Relaxed surfaces of HfTa2C2 (P-3m1)

Miller indices refer to the conventional cell with roughly a = 3.2 Å, c = 7.7 Å. A slab's termination, or an adsorbate's site, needn't be the most stable one. Unless it was free, the lattice is the bulk crystal's, which may come from another functional.

A (01-11) slab (12 C, 6 Hf and 12 Ta atoms), relaxed in r2SCAN:
30
Lattice="3.1814 0 0 -1.5907 8.1139 0 0 0 29.6848" pbc="T T F"
C 0 6.004 8.285
Ta 1.591 4.616 8.379
Hf 1.591 7.586 8.637
C 1.591 1.096 8.77
Ta 0 2.431 9.256
Ta 0 5.729 10.583
C 1.591 7.183 10.846
Hf 1.591 0.601 11.139
C 0 2.209 11.367
Ta 1.591 3.631 11.661
Ta 1.591 6.86 13
C 1.591 0.171 13.37
Hf 0 1.767 13.601
C 1.591 3.375 13.819
Ta 0 4.782 14.176
Ta 0 8.009 15.509
C 0 1.303 15.866
Hf 1.591 2.91 16.083
C 0 4.507 16.315
Ta 1.591 5.932 16.685
Ta 0 1.047 18.024
C 1.591 2.469 18.318
Hf 0 4.077 18.546
C 1.591 5.609 18.838
Ta 0 7.063 19.102
Ta 1.591 2.247 20.429
C 0 3.582 20.915
Hf 1.591 5.206 21.048
Ta 0 0.062 21.306
C 0 6.787 21.4

A (0001) slab (4 C, 2 Hf and 4 Ta atoms), relaxed in r2SCAN with the first 4 atoms held:
10
Lattice="3.1814 0 0 -1.5907 2.7552 0 0 0 27.7204" pbc="T T F"
C 0 1.837 11.451
Ta 1.591 0.918 12.589
Ta 0 1.837 15.132
C 1.591 0.918 16.269
Ta 0 1.837 7.542
C 1.591 0.918 8.604
Hf 0 0 10.063
Hf 0 0 17.657
C 0 1.837 19.116
Ta 1.591 0.918 20.179

A (01-12) slab (12 C, 6 Hf and 12 Ta atoms), relaxed in r2SCAN:
30
Lattice="3.1814 0 0 0 9.4132 0 0 0 26.3268" pbc="T T F"
C 1.591 1.788 7.456
Hf 0 0.02 7.625
C 1.591 7.779 7.551
Ta 0 3.164 7.708
Ta 0 6.391 7.922
C 0 3.242 9.787
Ta 1.591 4.727 9.84
Hf 1.591 1.597 9.864
Ta 1.591 7.92 9.874
C 0 9.409 9.855
Ta 0 0.067 12.044
C 1.591 4.892 11.971
Ta 0 6.365 12.019
Hf 0 3.212 12.063
C 1.591 1.545 12.162
C 0 6.519 14.165
Ta 1.591 1.7 14.308
Hf 1.591 4.853 14.264
Ta 1.591 7.997 14.283
C 0 3.173 14.356
Ta 0 0.145 16.453
Ta 0 3.337 16.487
C 1.591 4.823 16.54
Hf 0 6.467 16.463
C 1.591 8.069 16.472
Ta 1.591 1.673 18.405
Ta 1.591 4.901 18.619
Hf 1.591 8.045 18.701
C 0 0.285 18.776
C 0 6.276 18.871

A (01-13) slab (12 C, 6 Hf and 12 Ta atoms), relaxed in r2SCAN:
30
Lattice="3.1814 0 0 -1.5907 11.25 0 0 0 25.5919" pbc="T T F"
Ta 0 3.082 7.599
C 1.591 1.701 7.672
Hf 0 0.041 8.208
C 0 9.676 8.476
Ta 1.591 8.412 9.123
Ta 1.591 5.219 9.412
C 0 3.754 9.544
Hf 1.591 2.072 10.038
C 0 0.509 10.382
Ta 0 10.284 10.734
Ta 0 7.125 11.275
C 1.591 5.658 11.471
Hf 0 4.06 11.865
C 1.591 2.474 12.252
Ta 0 0.999 12.512
Ta 1.591 9.122 13.08
C 0 7.647 13.34
Hf 1.591 6.061 13.727
C 0 4.464 14.121
Ta 1.591 2.996 14.317
Ta 0 11.087 14.858
C 1.591 9.613 15.21
Hf 0 8.05 15.554
C 1.591 6.367 16.047
Ta 0 4.903 16.18
Ta 0 1.709 16.469
C 1.591 0.446 17.116
Hf 1.591 10.08 17.384
C 0 8.42 17.92
Ta 1.591 7.04 17.993
